Relaxed structures: TiAl(101) on Ti2N(101) (anti-rutile structure)

The metal film is strained to fit the substrate, and the learned potential PET-MAD placed it. DFT then relaxed the substrate's upper half and the film's two nearest planes, with the rest of the film rigid.

The substrate's slab alone (16 N and 32 Ti atoms), relaxed in r2SCAN+rVV10:
48
Lattice="-5.7764 0 0 0 -9.8499 0 0 0 29.065" pbc="T T F"
Ti -4.244 -6.443 5.503
Ti -1.361 -5.875 5.5
Ti -4.244 -1.518 5.503
Ti -1.361 -0.95 5.5
N -3.103 -9.793 5.941
N -0.214 -7.443 5.941
N -3.103 -4.868 5.941
N -0.214 -2.518 5.941
Ti -4.846 -8.944 6.745
Ti -1.957 -8.294 6.743
Ti -4.846 -4.019 6.745
Ti -1.957 -3.369 6.743
Ti -0.134 -6.412 7.863
Ti -3.022 -5.902 7.863
Ti -0.134 -1.486 7.863
Ti -3.022 -0.977 7.863
N -4.722 -9.843 8.602
N -1.834 -7.395 8.602
N -4.722 -4.918 8.602
N -1.834 -2.47 8.602
Ti -0.598 -8.849 9.362
Ti -3.486 -8.388 9.362
Ti -0.598 -3.924 9.362
Ti -3.486 -3.463 9.362
Ti -1.752 -6.407 10.426
Ti -4.64 -5.907 10.425
Ti -1.752 -1.482 10.426
Ti -4.64 -0.982 10.425
N -3.422 -7.383 11.172
N -0.534 -4.931 11.171
N -3.422 -2.458 11.172
N -0.534 -0.006 11.171
Ti -2.25 -8.894 11.902
Ti -5.138 -8.345 11.902
Ti -2.25 -3.969 11.902
Ti -5.138 -3.42 11.902
Ti -3.287 -6.499 13.039
Ti -0.398 -5.816 13.037
Ti -3.287 -1.574 13.039
Ti -0.398 -0.891 13.037
N -5.045 -7.329 13.835
N -2.156 -4.987 13.835
N -5.045 -2.404 13.835
N -2.156 -0.062 13.835
Ti -3.92 -8.921 14.256
Ti -1.035 -8.317 14.255
Ti -3.92 -3.996 14.256
Ti -1.035 -3.392 14.255

The strained film alone (16 Al and 16 Ti atoms), relaxed in r2SCAN+rVV10:
32
Lattice="-5.7764 0 0 0 -9.8499 0 0 0 29.065" pbc="T T F"
Al -2.119 -9.574 16.216
Al -3.563 -7.111 16.216
Al -5.007 -4.649 16.216
Al -0.675 -2.186 16.216
Ti -4.99 -9.57 16.333
Ti -0.657 -7.107 16.333
Ti -2.102 -4.645 16.333
Ti -3.546 -2.182 16.333
Al -4.919 -7.864 18.546
Al -0.587 -5.402 18.546
Al -2.031 -2.939 18.546
Al -3.475 -0.477 18.546
Ti -2.03 -7.862 18.562
Ti -3.475 -5.4 18.562
Ti -4.919 -2.937 18.562
Ti -0.586 -0.475 18.562
Ti -3.429 -8.632 20.839
Al -0.54 -8.632 20.839
Ti -4.873 -6.17 20.839
Al -1.984 -6.17 20.839
Al -3.428 -3.707 20.839
Ti -0.54 -3.707 20.839
Al -4.872 -1.245 20.839
Ti -1.984 -1.245 20.839
Ti -4.83 -9.429 23.147
Al -1.942 -9.429 23.147
Al -3.386 -6.967 23.147
Ti -0.498 -6.967 23.147
Al -4.83 -4.504 23.147
Ti -1.942 -4.504 23.147
Ti -3.386 -2.042 23.147
Al -0.498 -2.042 23.147
